Relaxed surfaces of Sr2CdSnAuBi (P3m1)

Miller indices refer to the conventional cell with roughly a = 4.9 Å, c = 8.1 Å. A slab's termination, or an adsorbate's site, needn't be the most stable one. Unless it was free, the lattice is the bulk crystal's, which may come from another functional.

A (01-12) slab (5 Au, 5 Bi, 5 Cd, 5 Sn and 10 Sr atoms), relaxed in r2SCAN+rVV10 with the first 8 atoms held:
30
Lattice="4.9433 0 0 0 11.7392 0 0 0 28.5371" pbc="T T F"
Sn 2.472 6.372 12.051
Cd 2.472 8.872 13.558
Bi 0 2.628 13.957
Sr 2.472 0.416 14.228
Au 2.472 4.306 14.253
Sr 0 6.223 14.295
Sn 0 9.495 14.98
Cd 0 0.255 16.486
Cd 2.472 2.063 7.992
Bi 0 8.03 8.11
Sr 2.472 5.775 8.293
Sr 0 11.503 8.284
Sn 0 3.271 9.033
Au 2.472 9.172 9.023
Cd 0 5.808 10.589
Bi 2.472 11.344 10.931
Au 0 1.235 11.125
Sr 2.472 3.154 11.364
Sr 0 9.111 11.373
Bi 2.472 5.645 16.959
Sr 0 3.434 17.157
Sr 2.472 8.944 17.18
Sn 2.472 0.846 17.892
Au 0 6.412 18.509
Cd 2.472 3.331 19.487
Au 2.472 10.495 19.731
Bi 0 8.971 20.056
Sr 0 0.758 20.195
Sn 0 4.34 20.549
Sr 2.472 6.681 20.64

A (01-12) slab (10 Au, 10 Bi, 10 Cd, 10 Sn and 20 Sr atoms), relaxed in r2SCAN+rVV10 with the first 26 atoms held:
60
Lattice="9.8866 0 0 0 11.7392 0 0 0 30.044" pbc="T T F"
Sn 2.472 6.372 12.051
Sn 7.415 6.372 12.051
Cd 2.472 8.872 13.558
Cd 7.415 8.872 13.558
Bi 0 2.628 13.957
Bi 4.943 2.628 13.957
Sr 2.472 0.416 14.228
Sr 7.415 0.416 14.228
Au 2.472 4.306 14.253
Au 7.415 4.306 14.253
Sr 0 6.223 14.295
Sr 4.943 6.223 14.295
Sn 0 9.495 14.98
Sn 4.943 9.495 14.98
Cd 0 0.255 16.486
Cd 4.943 0.255 16.486
Bi 2.472 5.75 16.886
Bi 7.415 5.75 16.886
Sr 0 3.539 17.157
Sr 4.943 3.539 17.157
Au 0 7.429 17.182
Au 4.943 7.429 17.182
Sr 2.472 9.346 17.224
Sr 7.415 9.346 17.224
Sn 2.472 0.878 17.908
Sn 7.415 0.878 17.908
Bi 4.964 8.071 8.044
Bi 9.866 8.07 8.043
Cd 2.471 2.219 8.068
Sr 7.414 5.727 8.275
Sr 2.472 5.836 8.341
Sr 0.061 11.543 8.395
Sr 4.882 11.545 8.399
Sn 4.998 3.226 9.001
Sn 9.831 3.227 8.997
Au 2.471 9.193 9.004
Au 7.415 9.24 8.986
Cd 0.004 5.707 10.601
Cd 4.939 5.707 10.602
Bi 2.471 11.28 11.026
Bi 7.416 11.299 11.005
Au 0.012 1.242 11.158
Au 4.931 1.242 11.168
Sr 7.415 3.12 11.308
Sr 4.946 9.008 11.336
Sr 9.884 9.005 11.335
Sr 2.47 3.16 11.373
Cd 2.476 3.278 19.585
Cd 7.41 3.28 19.582
Bi 0 8.847 19.93
Au 2.487 10.547 19.858
Au 7.399 10.548 19.857
Bi 4.943 9.035 19.966
Sr 2.903 6.527 20.07
Sr 6.983 6.528 20.071
Sr 0 0.624 20.307
Sr 4.943 0.738 20.33
Sn 4.944 4.018 20.809
Sn -0.001 3.726 21.048
Cd 0 6.391 21.479

A (0001) slab (2 Au, 2 Bi, 2 Cd, 2 Sn and 4 Sr atoms), relaxed in r2SCAN+rVV10 with the first 4 atoms held:
12
Lattice="4.9433 0 0 -2.4716 4.281 0 0 0 29.7052" pbc="T T F"
Sn 2.472 1.427 13.363
Cd 0 2.854 13.974
Sr 0 0 15.731
Bi 0 2.854 17.442
Sr 0 0 7.725
Bi 0 2.854 9.339
Au 2.472 1.427 10.391
Sr 0 0 11.64
Au 2.472 1.427 18.454
Sr 0 0 19.731
Sn 2.472 1.427 21.39
Cd 0 2.854 21.755

A (10-12) slab (5 Au, 5 Bi, 5 Cd, 5 Sn and 10 Sr atoms), relaxed in r2SCAN+rVV10 with the first 8 atoms held:
30
Lattice="4.9433 0 0 0 11.7392 0 0 0 28.7716" pbc="T T F"
Au 2.472 11.132 12.285
Bi 2.472 8.412 13.558
Cd 0 2.917 13.957
Sr 0 10.967 14.195
Sr 2.472 5.16 14.262
Sn 2.472 1.459 14.488
Au 0 8.01 15.214
Bi 0 5.29 16.486
Bi 2.472 2.37 7.431
Sr 0 4.718 8.107
Sn 2.472 7.263 8.343
Cd 0 8.503 8.292
Sr 2.472 10.941 8.436
Au 0 1.576 8.7
Bi 0 11.238 10.684
Cd 2.472 5.787 10.824
Sr 2.472 2.236 10.942
Sr 0 7.991 11.465
Sn 0 4.548 11.627
Cd 2.472 11.532 16.904
Sr 0 2.103 17.076
Sr 2.472 7.86 17.103
Sn 0 10.173 17.64
Au 2.472 4.897 18.216
Bi 2.472 2.086 19.471
Cd 0 7.92 19.59
Au 0 0.508 19.743
Sr 2.472 10.357 20.224
Sr 0 4.47 20.26
Sn 2.472 6.768 20.429

A (10-13) slab (10 Au, 10 Bi, 10 Cd, 10 Sn and 20 Sr atoms), relaxed in r2SCAN+rVV10 with the first 22 atoms held:
60
Lattice="9.8866 0 0 2.4716 15.1474 0 0 0 26.8116" pbc="T T F"
Au 4.943 12.66 11.517
Au 9.887 12.66 11.517
Cd 2.472 4.278 11.569
Cd 7.415 4.278 11.569
Sn 4.943 2.744 11.807
Sn 9.887 2.744 11.807
Bi 4.943 9.746 12.24
Bi 9.887 9.746 12.24
Sr 4.943 6.419 12.302
Sr 9.887 6.419 12.302
Sr 2.472 12.129 13.359
Sr 7.415 12.129 13.359
Cd 4.943 0.648 13.839
Cd 9.887 0.648 13.839
Au 2.472 9.031 13.787
Au 7.415 9.031 13.787
Sn 4.943 14.261 14.077
Sn 9.887 14.261 14.077
Bi 2.472 6.116 14.509
Bi 7.415 6.116 14.509
Sr 2.472 2.789 14.572
Sr 7.415 2.789 14.572
Bi 2.474 1.732 7.568
Sr 4.944 13.695 7.955
Sr 4.7 4.11 8.607
Sr 10.125 4.094 8.611
Sn 7.402 6.167 9.3
Cd 9.832 7.634 9.306
Cd 4.99 7.692 9.295
Au 0.307 1.062 9.422
Au 4.636 1.079 9.424
Sn 2.475 6.403 9.525
Sr 2.467 9.9 10.031
Sr 7.418 9.926 10.018
Bi 2.419 13.274 9.955
Bi 7.466 13.286 9.961
Sr 7.416 0.518 10.912
Sr 2.471 0.564 11.266
Sr 9.882 8.533 15.606
Sr 4.947 8.502 15.676
Cd 4.943 11.956 15.899
Au 4.942 5.428 16.173
Au 9.876 5.501 16.212
Cd 9.889 12.289 16.178
Sn 2.444 10.64 16.345
Sn 7.442 10.646 16.349
Bi 5.006 2.504 16.821
Bi 9.82 2.535 16.84
Sr 2.585 14.299 16.956
Sr 7.304 14.282 16.959
Au 2.468 1.465 17.391
Au 7.416 1.178 17.612
Sr 2.456 4.772 18.144
Cd 2.538 8.266 18.096
Cd 7.347 8.264 18.094
Sr 7.425 4.736 18.186
Sn 4.947 6.841 18.648
Sn 9.881 6.992 18.701
Sr 9.879 10.557 18.948
Bi 9.894 13.817 18.92
